Relaxed structures: Cu(111) on Li3PO4(110) (lithiophosphate structure)

The metal film is strained to fit the substrate, and the learned potential PET-MAD placed it. DFT then relaxed the substrate's upper half and the film's two nearest planes, with the rest of the film rigid.

The substrate's slab alone (36 Li, 48 O and 12 P atoms), relaxed in r2SCAN+rVV10:
96
Lattice="-7.978 4.8141 0 -7.978 -4.8141 0 0 0 30.1151" pbc="T T F"
O -8.675 -4.319 5.542
Li -8.407 -2.452 5.5
O -8.675 0.496 5.542
Li -8.407 2.363 5.5
Li -14.866 -0.051 5.764
Li -6.888 -0.051 5.764
O -6.639 -1.911 5.896
O -6.638 2.904 5.896
Li -11.325 -2.441 6.387
O -11.059 0.528 6.429
O -3.081 0.528 6.429
Li -11.325 2.373 6.387
O -9.677 -1.566 6.589
P -9.641 -0.01 6.629
P -1.663 -0.01 6.629
O -9.677 3.248 6.589
O -14.112 0.833 7.226
O -6.134 0.833 7.226
P -6.155 -2.438 7.259
P -6.155 2.376 7.259
O -12.704 -1.925 7.559
O -4.726 -1.925 7.559
Li -12.447 0.008 7.633
Li -4.468 0.008 7.633
O -9.121 0.432 8.03
O -1.143 0.432 8.03
Li -9.005 -2.399 8.252
Li -9.005 2.416 8.252
O -7.118 -1.965 8.376
O -7.118 2.849 8.376
Li -15.261 0.006 8.583
Li -7.283 0.006 8.583
Li -11.905 -2.409 9.32
Li -11.905 2.405 9.32
O -12.075 0.448 9.508
O -4.097 0.448 9.508
Li -10.184 -0.006 9.596
Li -2.206 -0.005 9.596
O -10.039 -1.944 9.834
O -10.039 2.87 9.834
Li -6.733 -2.415 10.225
Li -6.733 2.399 10.225
O -14.463 0.468 10.342
O -6.485 0.468 10.342
O -13.049 -1.589 10.638
O -5.071 -1.589 10.638
P -13.03 -0.046 10.616
P -5.052 -0.046 10.616
P -9.553 -2.453 11.214
O -9.535 0.819 11.192
O -1.557 0.819 11.192
P -9.553 2.361 11.214
O -8.12 -1.939 11.488
O -8.12 2.875 11.488
Li -15.851 -0.008 11.605
Li -7.872 -0.008 11.605
O -12.546 0.462 11.998
O -4.568 0.462 11.998
Li -4.419 -2.413 12.234
Li -4.419 2.401 12.234
O -10.507 -1.961 12.323
O -10.507 2.853 12.323
Li -10.677 -0.003 12.51
Li -2.699 -0.003 12.51
Li -7.323 -2.403 13.247
Li -7.323 2.411 13.247
O -7.49 -4.373 13.456
O -7.49 0.441 13.456
Li -13.579 0.005 13.577
Li -5.601 0.005 13.577
O -5.484 -1.977 13.796
O -5.484 2.838 13.796
Li -10.136 -2.402 14.197
Li -10.136 2.412 14.197
O -9.881 0.478 14.277
O -1.903 0.478 14.277
O -8.471 -1.577 14.605
P -8.45 -0.033 14.575
P -0.472 -0.033 14.575
O -8.471 3.237 14.605
P -4.966 -2.419 15.197
O -12.908 0.84 15.237
O -4.93 0.84 15.237
P -4.966 2.395 15.197
O -11.526 -1.88 15.399
O -3.548 -1.88 15.399
Li -11.259 -0.036 15.45
Li -3.281 -0.036 15.45
O -7.965 -4.323 15.937
O -7.965 0.491 15.937
Li -7.719 -2.461 16.072
Li -7.719 2.353 16.072
O -5.932 -1.913 16.282
Li -14.172 -0.048 16.332
Li -6.194 -0.049 16.332
O -5.932 2.901 16.282

The strained film alone (52 Cu atoms), relaxed in r2SCAN+rVV10:
52
Lattice="-7.978 4.8141 0 -7.978 -4.8141 0 0 0 30.1151" pbc="T T F"
Cu -8.26 -3.686 18.705
Cu -10.715 -2.945 18.705
Cu -6.419 -1.834 18.705
Cu -8.874 -1.094 18.705
Cu -2.123 -0.723 18.705
Cu -11.329 -0.353 18.705
Cu -4.578 0.017 18.705
Cu -13.784 0.388 18.705
Cu -7.033 0.758 18.705
Cu -9.488 1.498 18.705
Cu -11.943 2.239 18.705
Cu -5.192 2.609 18.705
Cu -7.647 3.35 18.705
Cu -5.427 -2.971 20.686
Cu -7.882 -2.23 20.686
Cu -10.336 -1.49 20.686
Cu -3.586 -1.119 20.686
Cu -12.791 -0.749 20.686
Cu -6.041 -0.379 20.686
Cu -15.246 -0.008 20.686
Cu -8.495 0.362 20.686
Cu -1.745 0.732 20.686
Cu -10.95 1.102 20.686
Cu -4.199 1.473 20.686
Cu -6.654 2.213 20.686
Cu -9.109 2.954 20.686
Cu -6.887 -3.366 22.687
Cu -9.342 -2.625 22.687
Cu -11.797 -1.885 22.687
Cu -5.046 -1.514 22.687
Cu -7.501 -0.774 22.687
Cu -0.751 -0.403 22.687
Cu -9.956 -0.033 22.687
Cu -3.205 0.337 22.687
Cu -12.411 0.708 22.687
Cu -5.66 1.078 22.687
Cu -8.115 1.819 22.687
Cu -10.57 2.559 22.687
Cu -6.274 3.67 22.687
Cu -8.319 -3.736 24.743
Cu -10.774 -2.995 24.743
Cu -6.478 -1.884 24.743
Cu -8.933 -1.144 24.743
Cu -2.183 -0.774 24.743
Cu -11.388 -0.403 24.743
Cu -4.637 -0.033 24.743
Cu -13.843 0.337 24.743
Cu -7.092 0.708 24.743
Cu -9.547 1.448 24.743
Cu -12.002 2.189 24.743
Cu -5.251 2.559 24.743
Cu -7.706 3.3 24.743
